Relaxed point defects in TiHfN2I2 (P2/c)

Each is one defect in a periodic cell, named by the atoms that it adds and removes. Nearby atoms may have rearranged, and its site needn't be the most stable one. Unless it was free, the lattice is the bulk crystal's, which may come from another functional.

Hf in place of one N atom (Hf9I16N15Ti8, charge +6, atomic moments summing to 0.5 μB), relaxed in r2SCAN+rVV10:
48
Lattice="1.1282 0 -10.7234 -10.7992 0 -0.0383 -4.8355 9.2451 -5.3808" pbc="T T T"
N -10.461 9.041 -15.958
Hf -12.093 8.238 -14.909
Hf -6.58 8.288 -14.722
I -5.032 6.163 -13.589
N -13.401 8.999 -13.459
N -8.239 9.052 -13.419
I -10.917 6.331 -13.166
Ti -4.128 8.418 -12.094
Ti -9.36 8.394 -11.903
I -8.064 6.131 -11.018
I -5.384 3.152 -10.861
N -10.942 9.013 -10.861
N -8.414 0.215 -10.804
N -5.544 8.912 -10.756
N -2.948 0.24 -10.743
I -11.115 2.929 -10.629
I -3.173 6.191 -10.551
Ti -4.277 0.726 -9.561
Ti -9.922 0.629 -9.488
Hf -12.455 8.31 -9.414
Hf -7.056 8.293 -9.444
I -8.575 3.09 -8.304
I -10.983 6.171 -8.242
Hf -5.853 3.532 -8.079
N -13.992 8.911 -8.084
N -0.481 0.172 -8.038
I -3.119 3.203 -8.015
N -8.637 8.86 -8.045
I -6.402 6.144 -7.545
Ti -10.099 8.427 -6.761
Hf -1.91 0.817 -6.655
Ti -4.613 8.455 -6.708
Hf -7.529 0.81 -6.615
I -3.292 6.135 -5.685
I -11.359 2.96 -5.458
N -8.916 0.218 -5.359
N -6.174 8.851 -5.356
N -3.444 0.184 -5.301
I -6.291 3.132 -5.297
I -9.263 6.19 -5.128
Ti -10.363 0.668 -4.017
Ti -4.876 0.653 -3.932
I -3.668 2.92 -2.889
N -0.993 0.117 -2.679
N -6.395 0.214 -2.667
I -9.293 2.97 -2.652
Hf -7.984 0.828 -1.393
Hf -2.506 0.769 -1.362

Hf in place of one I atom (Hf9I15N16Ti8, charge +5), loosely relaxed in r2SCAN+rVV10:
48
Lattice="1.1282 0 -10.7234 -10.7992 0 -0.0383 -4.8355 9.2451 -5.3808" pbc="T T T"
Hf -11.917 8.327 -14.812
Hf -6.543 8.385 -14.765
N -13.461 8.944 -13.472
N -8.106 8.989 -13.478
I -5.388 6.169 -13.393
I -10.666 6.222 -13.322
Ti -9.59 8.583 -12.219
Ti -4.166 8.464 -12.049
N -8.362 0.204 -10.787
N -3.007 0.198 -10.791
I -2.955 6.2 -10.794
N -5.563 8.983 -10.797
N -11.011 9.084 -10.795
I -8.334 6.009 -10.689
I -5.817 2.99 -10.491
Hf -12.572 8.414 -9.493
Hf -7.044 8.377 -9.506
Ti -9.801 0.465 -9.399
Ti -4.39 0.742 -9.446
I -9.802 3.087 -9.156
I -2.955 2.998 -8.43
I -5.741 6.131 -8.193
N -0.48 0.179 -8.061
N -5.87 0.275 -8.097
I -11.262 6.12 -8.051
N -8.625 8.757 -8.094
N -14.063 8.987 -8.124
Hf -8.435 5.215 -7.928
Hf -7.42 0.797 -6.749
Hf -2.006 0.863 -6.744
Ti -10.202 8.494 -6.691
Ti -4.645 8.552 -6.709
I -6.867 3.483 -6.177
I -3.534 6.196 -5.469
N -3.513 0.195 -5.394
N -8.95 0.264 -5.423
N -11.567 8.957 -5.417
N -6.191 9.006 -5.438
I -11.655 3.032 -5.312
I -9.133 6.119 -5.313
Ti -10.393 0.759 -4.064
Ti -4.903 0.526 -3.984
I -4 2.897 -2.828
I -9.157 3.031 -2.813
N -6.429 0.186 -2.7
N -1.054 0.242 -2.744
Hf -2.647 0.726 -1.464
Hf -7.968 0.861 -1.398

Hf in place of one I atom (Hf9I15N16Ti8, charge +6, atomic moments summing to 0.7 μB), loosely relaxed in r2SCAN+rVV10:
48
Lattice="1.1282 0 -10.7234 -10.7992 0 -0.0383 -4.8355 9.2451 -5.3808" pbc="T T T"
Hf -11.919 8.324 -14.813
Hf -6.535 8.384 -14.778
N -13.464 8.945 -13.475
N -8.105 8.996 -13.489
I -5.384 6.166 -13.398
I -10.679 6.224 -13.304
Ti -9.606 8.577 -12.218
Ti -4.154 8.444 -12.059
N -8.353 0.201 -10.791
N -2.995 0.232 -10.792
I -2.957 6.18 -10.79
N -5.561 8.969 -10.794
N -11.005 9.086 -10.803
I -5.654 3.068 -10.657
I -8.328 5.997 -10.675
Hf -7.045 8.349 -9.502
Hf -12.553 8.396 -9.503
Ti -9.798 0.474 -9.399
Ti -4.39 0.721 -9.448
I -9.814 3.091 -9.221
I -3.147 3.083 -8.204
I -5.773 6.107 -8.164
N -0.482 0.174 -8.063
N -5.873 0.283 -8.103
N -8.619 8.772 -8.093
N -14.049 8.981 -8.128
I -11.267 6.115 -8.037
Hf -8.466 5.196 -7.912
Hf -7.423 0.803 -6.752
Hf -2.007 0.826 -6.743
Ti -10.178 8.508 -6.706
Ti -4.65 8.536 -6.692
I -6.941 3.483 -6.118
I -3.547 6.193 -5.455
N -8.944 0.238 -5.425
N -3.508 0.163 -5.402
I -11.543 3.064 -5.381
N -11.559 8.971 -5.417
N -6.181 9.008 -5.445
I -9.158 6.152 -5.302
Ti -10.383 0.699 -4.059
Ti -4.89 0.537 -3.997
I -3.939 2.906 -2.908
N -6.418 0.186 -2.708
N -1.043 0.217 -2.747
I -9.28 3.08 -2.708
Hf -2.632 0.744 -1.477
Hf -7.96 0.835 -1.405

Ti in place of one N atom (Hf8I16N15Ti9, charge +1), loosely relaxed in r2SCAN+rVV10:
48
Lattice="1.1282 0 -10.7234 -10.7992 0 -0.0383 -4.8355 9.2451 -5.3808" pbc="T T T"
Hf -12.175 8.356 -14.89
Ti -9.277 7.889 -14.777
Hf -6.442 8.385 -14.694
I -5.011 6.253 -13.53
N -8.166 8.974 -13.409
N -13.446 9.085 -13.426
I -10.952 6.261 -13.231
Ti -4.176 8.607 -12.032
Ti -9.462 8.488 -11.92
I -10.752 3.034 -10.969
I -8.154 6.233 -10.989
N -8.447 0.306 -10.769
N -11.033 9.061 -10.815
N -3.045 0.062 -10.658
N -5.6 9.026 -10.716
I -3.166 6.296 -10.587
I -6.008 3.075 -10.329
Ti -4.331 1.044 -9.473
Ti -9.851 0.81 -9.409
Hf -7.126 8.448 -9.37
Hf -12.55 8.472 -9.418
I -2.886 3.128 -8.323
I -11.086 6.269 -8.24
N -14.089 9.026 -8.08
N -8.682 9.007 -8.051
N -0.469 0.312 -7.999
I -6.081 6.259 -7.853
I -8.985 3.083 -7.828
Ti -10.173 8.519 -6.844
Hf -7.511 0.928 -6.663
Hf -2.058 0.885 -6.716
Ti -4.743 8.588 -6.746
I -3.345 6.196 -5.66
I -5.84 3.046 -5.617
N -8.958 0.383 -5.372
N -3.532 0.295 -5.312
I -8.928 6.028 -5.306
N -11.624 8.946 -5.313
N -6.181 9.033 -5.344
I -11.865 3.027 -5.034
Ti -10.426 0.77 -4.015
Ti -5.008 0.764 -4.021
I -8.948 3.028 -2.94
N -6.484 0.301 -2.704
N -1.09 0.318 -2.636
I -4.157 3.007 -2.398
Hf -2.64 0.826 -1.28
Hf -7.971 0.873 -1.305

Ti in place of one N atom (Hf8I16N15Ti9, charge +3), loosely relaxed in r2SCAN+rVV10:
48
Lattice="1.1282 0 -10.7234 -10.7992 0 -0.0383 -4.8355 9.2451 -5.3808" pbc="T T T"
Hf -12.075 8.262 -14.913
Hf -6.597 8.424 -14.766
I -10.446 6.225 -13.642
N -13.422 8.976 -13.514
N -8.255 9.196 -13.385
I -5.662 6.246 -13.111
Ti -4.122 8.447 -12.122
Ti -9.442 8.191 -12.011
I -2.663 6.255 -11.059
N -10.903 9.229 -10.981
I -10.84 3.005 -10.932
N -8.394 0.195 -10.83
N -2.98 0.298 -10.764
N -5.529 8.928 -10.762
I -5.811 3.003 -10.497
I -8.612 6.144 -10.427
Ti -4.376 0.78 -9.593
Ti -9.847 0.708 -9.499
Hf -12.459 8.443 -9.513
Hf -7.099 8.375 -9.443
I -5.594 6.242 -8.26
I -3.102 3.135 -8.163
N -14.025 8.945 -8.168
N -0.436 0.214 -8.086
N -8.638 8.947 -8.075
I -8.974 3.047 -7.999
I -11.571 6.272 -7.815
Hf -7.593 0.935 -6.772
Ti -4.72 8.483 -6.812
Hf -1.804 0.878 -6.672
Ti -4.657 1.336 -6.706
Ti -10.129 8.47 -6.733
I -8.722 6.259 -5.658
I -6.146 3.258 -5.592
N -8.933 0.288 -5.439
N -3.464 0.399 -5.363
N -6.197 8.948 -5.405
N -11.568 8.97 -5.352
I -11.693 3.038 -5.175
I -3.815 6.145 -5.205
Ti -10.348 0.71 -4.07
Ti -4.912 0.748 -3.854
I -9.015 2.995 -2.92
N -6.421 0.237 -2.719
N -1.023 0.259 -2.708
I -4.068 3.022 -2.623
Hf -7.989 0.832 -1.394
Hf -2.534 0.845 -1.373

Ti in place of one N atom (Hf8I16N15Ti9, charge +2, atomic moments summing to 0.9 μB), loosely relaxed in r2SCAN+rVV10:
48
Lattice="1.1282 0 -10.7234 -10.7992 0 -0.0383 -4.8355 9.2451 -5.3808" pbc="T T T"
Hf -12.189 8.348 -14.895
Ti -9.298 7.865 -14.756
Hf -6.424 8.399 -14.7
I -5.007 6.262 -13.562
N -8.172 8.978 -13.413
N -13.439 9.103 -13.432
I -10.966 6.262 -13.208
Ti -4.179 8.595 -12.033
Ti -9.46 8.476 -11.911
I -10.737 3.049 -10.97
I -8.135 6.233 -11.011
N -8.448 0.306 -10.769
N -11.035 9.065 -10.825
N -3.045 0.079 -10.661
N -5.599 9.028 -10.718
I -3.196 6.298 -10.583
I -6.007 3.047 -10.312
Ti -4.299 1.066 -9.474
Ti -9.842 0.837 -9.411
Hf -7.125 8.43 -9.362
Hf -12.549 8.453 -9.43
I -2.873 3.114 -8.331
I -11.067 6.264 -8.246
N -14.086 9.026 -8.08
N -0.47 0.312 -8.001
N -8.678 9.012 -8.046
I -8.997 3.099 -7.828
I -6.108 6.264 -7.818
Ti -10.164 8.512 -6.859
Hf -7.526 0.95 -6.653
Hf -2.049 0.883 -6.694
Ti -4.74 8.577 -6.748
I -3.341 6.196 -5.685
I -5.821 3.042 -5.618
N -8.962 0.373 -5.371
N -3.526 0.283 -5.308
I -8.98 6.008 -5.269
N -11.617 8.935 -5.309
N -6.181 9.049 -5.343
I -11.872 3.028 -5.032
Ti -10.426 0.779 -4.013
Ti -5.007 0.771 -4.027
I -8.943 3.029 -2.939
N -6.481 0.284 -2.705
N -1.085 0.313 -2.638
I -4.172 3.011 -2.401
Hf -7.977 0.865 -1.325
Hf -2.628 0.853 -1.291

Ti in place of one N atom (Hf8I16N15Ti9, charge +4, atomic moments summing to 0.9 μB), loosely relaxed in r2SCAN+rVV10:
48
Lattice="1.1282 0 -10.7234 -10.7992 0 -0.0383 -4.8355 9.2451 -5.3808" pbc="T T T"
Hf -12.101 8.223 -14.937
Hf -6.59 8.415 -14.773
I -10.44 6.229 -13.644
N -13.412 8.959 -13.522
N -8.266 9.212 -13.367
I -5.664 6.238 -13.111
Ti -4.132 8.426 -12.125
Ti -9.456 8.194 -12.035
I -2.674 6.235 -11.057
N -10.886 9.227 -10.984
I -10.888 3.006 -10.877
N -8.399 0.189 -10.835
N -2.985 0.293 -10.759
N -5.529 8.935 -10.768
I -5.731 3.008 -10.562
I -8.643 6.161 -10.449
Ti -4.387 0.776 -9.61
Ti -9.841 0.714 -9.508
Hf -12.47 8.425 -9.504
Hf -7.089 8.386 -9.442
I -5.622 6.244 -8.269
N -14.025 8.95 -8.168
N -0.428 0.209 -8.081
I -3.144 3.162 -8.111
N -8.64 8.948 -8.072
I -8.905 3.05 -8.041
I -11.579 6.27 -7.795
Hf -7.607 0.913 -6.779
Ti -4.725 8.476 -6.816
Hf -1.78 0.889 -6.676
Ti -4.642 1.38 -6.674
Ti -10.13 8.45 -6.736
I -8.707 6.261 -5.669
I -6.164 3.241 -5.544
N -8.933 0.277 -5.44
N -3.461 0.433 -5.36
N -6.199 8.951 -5.404
N -11.575 8.967 -5.341
I -11.625 3.056 -5.217
I -3.838 6.117 -5.216
Ti -10.341 0.724 -4.065
Ti -4.917 0.752 -3.831
I -9.066 2.999 -2.87
N -6.421 0.234 -2.713
N -1.026 0.262 -2.712
I -4.022 3.025 -2.647
Hf -7.992 0.841 -1.389
Hf -2.534 0.856 -1.369

Ti in place of one I atom (Hf8I15N16Ti9, charge +3, atomic moments summing to 1.7 μB), loosely relaxed in r2SCAN+rVV10:
48
Lattice="1.1282 0 -10.7234 -10.7992 0 -0.0383 -4.8355 9.2451 -5.3808" pbc="T T T"
Hf -11.889 8.399 -14.747
Hf -6.512 8.383 -14.684
I -4.875 6.211 -13.699
N -13.444 8.991 -13.428
N -8.06 9.029 -13.354
I -11.027 6.254 -13.04
Ti -4.12 8.44 -12.018
Ti -9.551 8.572 -12.003
I -7.816 6.302 -11.443
N -8.297 0.271 -10.725
N -2.887 0.283 -10.652
I -10.633 3.043 -10.697
N -5.525 8.948 -10.691
N -10.953 9.115 -10.673
I -6.012 3.125 -10.378
I -3.235 6.156 -10.439
Ti -9.829 0.65 -9.372
Ti -8.369 4.607 -9.389
Hf -12.452 8.317 -9.391
Hf -6.994 8.292 -9.334
Ti -4.348 0.752 -9.229
I -10.751 6.086 -8.396
I -3.15 3.043 -8.08
N -5.839 0.292 -7.984
N -0.442 0.258 -7.969
N -13.953 8.986 -8.041
N -8.519 8.873 -7.947
I -6.328 5.958 -7.788
I -8.811 3.103 -7.166
Hf -7.438 0.764 -6.684
Hf -1.966 0.849 -6.595
Ti -4.512 8.542 -6.631
Ti -10.019 8.479 -6.503
I -3.198 6.247 -5.729
N -8.901 0.105 -5.353
N -11.47 9.043 -5.3
N -6.085 8.966 -5.305
N -3.464 0.159 -5.25
I -9.261 6.24 -5.018
I -11.781 2.962 -4.906
Ti -10.326 0.67 -4.009
Ti -4.831 0.53 -3.803
I -8.54 2.93 -3.233
I -4.11 2.911 -2.662
N -6.341 0.063 -2.584
N -0.945 0.161 -2.628
Hf -7.841 0.844 -1.357
Hf -2.48 0.8 -1.299

Ti in place of one I atom (Hf8I15N16Ti9, charge +5), loosely relaxed in r2SCAN+rVV10:
48
Lattice="1.1282 0 -10.7234 -10.7992 0 -0.0383 -4.8355 9.2451 -5.3808" pbc="T T T"
Hf -11.905 8.302 -14.819
Hf -6.541 8.372 -14.776
I -5.329 6.146 -13.458
N -13.456 8.901 -13.473
N -8.095 8.967 -13.478
I -10.691 6.195 -13.251
Ti -9.585 8.566 -12.205
Ti -4.171 8.434 -12.043
N -8.339 0.181 -10.779
N -2.987 0.224 -10.787
N -5.564 8.957 -10.782
N -11.005 9.059 -10.791
I -8.222 5.962 -10.691
I -3.067 6.17 -10.653
I -5.766 2.977 -10.491
Hf -12.569 8.405 -9.483
Hf -7.042 8.36 -9.479
Ti -9.8 0.454 -9.397
Ti -4.388 0.735 -9.43
I -9.792 3.091 -9.38
I -2.977 2.994 -8.374
I -11.171 6.064 -8.184
N -5.861 0.25 -8.096
N -0.47 0.156 -8.052
N -8.611 8.817 -8.084
N -14.051 8.995 -8.115
Ti -8.565 5.15 -8.037
I -5.967 6.109 -7.964
Hf -7.426 0.744 -6.757
Hf -1.999 0.833 -6.738
Ti -10.156 8.504 -6.671
Ti -4.622 8.554 -6.711
I -7.171 3.436 -6.23
I -3.383 6.175 -5.607
N -8.951 0.224 -5.418
N -3.508 0.162 -5.389
I -9.169 6.157 -5.382
N -11.543 8.951 -5.409
N -6.176 9.02 -5.43
I -11.583 3.005 -5.346
Ti -10.391 0.745 -4.065
Ti -4.897 0.533 -3.976
I -3.982 2.921 -2.864
I -9.165 3.026 -2.782
N -6.42 0.168 -2.7
N -1.037 0.239 -2.734
Hf -2.625 0.762 -1.46
Hf -7.941 0.852 -1.39

Ti in place of one I atom (Hf8I15N16Ti9, charge +4, atomic moments summing to 0.9 μB), loosely relaxed in r2SCAN+rVV10:
48
Lattice="1.1282 0 -10.7234 -10.7992 0 -0.0383 -4.8355 9.2451 -5.3808" pbc="T T T"
N -10.329 9.091 -16.015
Hf -11.874 8.423 -14.75
Hf -6.483 8.375 -14.685
I -4.881 6.196 -13.662
N -13.435 9.007 -13.426
N -8.054 8.999 -13.345
I -11.037 6.277 -13.043
Ti -4.121 8.439 -12.02
Ti -9.584 8.58 -11.995
I -7.836 6.231 -11.489
I -10.532 3.043 -10.786
N -8.279 0.296 -10.722
N -5.535 8.926 -10.692
N -10.967 9.118 -10.676
N -2.867 0.286 -10.64
I -3.253 6.137 -10.405
I -6.12 3.152 -10.348
Ti -9.816 0.668 -9.36
Ti -8.323 4.658 -9.387
Hf -12.469 8.317 -9.397
Hf -7.001 8.277 -9.329
Ti -4.303 0.742 -9.194
I -10.67 6.055 -8.452
I -3.155 3.038 -8.101
N -5.834 0.315 -7.969
N -0.436 0.263 -7.966
N -13.948 9.012 -8.041
N -8.513 8.871 -7.933
I -6.426 5.893 -7.763
I -8.918 3.097 -7.205
Hf -7.441 0.785 -6.675
Hf -1.97 0.835 -6.584
Ti -4.487 8.569 -6.612
Ti -10.002 8.498 -6.466
I -3.229 6.259 -5.76
N -8.908 0.114 -5.356
N -6.068 8.978 -5.3
N -3.472 0.125 -5.244
I -9.286 6.244 -5.04
I -11.782 2.957 -4.897
Ti -10.339 0.668 -4.01
Ti -4.836 0.521 -3.782
I -8.481 2.927 -3.281
N -6.341 0.032 -2.584
N -0.948 0.133 -2.631
I -4.121 2.909 -2.635
Hf -7.829 0.862 -1.376
Hf -2.466 0.806 -1.305
